Relaxed surfaces of Ca3TeSe2 (P-3m1)

Miller indices refer to the conventional cell with roughly a = 4.3 Å, c = 10.5 Å. A slab's termination, or an adsorbate's site, needn't be the most stable one. Unless it was free, the lattice is the bulk crystal's, which may come from another functional.

A (01-12) slab (15 Ca, 10 Se and 5 Te atoms), relaxed in r2SCAN+rVV10:
30
Lattice="4.2765 0 0 0 12.8567 0 0 0 27.3074" pbc="T T F"
Te 0 12.826 7.37
Ca 2.138 2.283 7.574
Se 0 4.378 7.569
Se 0 8.519 7.674
Ca 2.138 10.565 7.74
Ca 2.138 6.455 7.757
Ca 0 4.405 10.537
Te 2.138 2.121 10.615
Se 2.138 6.484 10.648
Ca 0 8.57 10.648
Ca 0 12.713 10.612
Se 2.138 10.653 10.667
Ca 2.138 6.549 13.592
Ca 2.138 1.985 13.715
Te 0 4.267 13.654
Se 0 8.62 13.653
Ca 2.138 10.696 13.654
Se 0 12.772 13.655
Se 2.138 10.738 16.64
Se 2.138 2.05 16.66
Te 2.138 6.414 16.693
Ca 0 8.678 16.695
Ca 0 12.821 16.659
Ca 0 4.13 16.771
Se 0 0.016 19.633
Ca 2.138 2.08 19.55
Ca 2.138 10.826 19.567
Se 0 4.157 19.738
Ca 2.138 6.252 19.733
Te 0 8.565 19.937

A (01-13) slab (30 Ca, 20 Se and 10 Te atoms), relaxed in r2SCAN+rVV10:
60
Lattice="8.5529 0 0 -2.1382 15.293 0 0 0 27.7444" pbc="T T F"
Te 6.415 14.898 7.266
Ca -0.192 12.851 8.188
Ca 4.468 12.852 8.189
Se 2.138 11.091 8.432
Se 6.414 10.838 8.561
Ca 0.03 8.969 9.01
Ca 4.246 8.969 9.006
Se 2.136 6.966 9.191
Se 6.418 6.956 9.188
Ca -0.009 4.905 9.562
Ca 4.285 4.936 9.59
Te 2.17 2.675 9.828
Te 6.383 2.666 9.832
Ca 0.002 0.483 10.257
Ca 4.274 0.577 10.653
Se 0.034 13.753 10.939
Se 4.242 13.752 10.94
Ca 2.138 11.707 11.404
Ca 6.415 11.67 11.413
Se 0.014 9.657 11.826
Se 4.262 9.658 11.823
Ca 2.143 7.588 12.103
Ca 6.41 7.593 12.081
Te -0.001 5.381 12.58
Te 4.277 5.369 12.61
Ca 2.111 3.137 12.978
Ca 6.442 3.135 12.98
Se 0 1.095 13.398
Se 4.276 1.124 13.477
Ca 0 14.373 13.872
Ca 4.276 14.373 13.872
Se 6.415 12.329 14.268
Se 2.138 12.358 14.346
Ca 0.027 10.316 14.766
Ca 4.249 10.318 14.765
Te 6.414 8.085 15.134
Te 2.139 8.072 15.165
Ca -0.005 5.865 15.641
Ca 4.281 5.861 15.664
Se 2.124 3.796 15.919
Se 6.429 3.795 15.922
Ca 0.001 1.746 16.341
Ca 4.276 1.784 16.331
Se -0.034 14.994 16.805
Se 4.311 14.994 16.805
Ca 6.417 12.877 17.091
Ca 2.137 12.971 17.488
Te -0.032 10.778 17.916
Te 4.308 10.787 17.913
Ca 2.147 8.549 18.182
Ca 6.406 8.518 18.154
Se 0.003 6.487 18.553
Se 4.273 6.497 18.556
Ca 2.108 4.485 18.734
Ca 6.445 4.484 18.739
Se 4.277 2.615 19.184
Se 0 2.363 19.312
Ca 2.33 0.602 19.556
Ca 6.223 0.601 19.555
Te 2.138 13.848 20.478
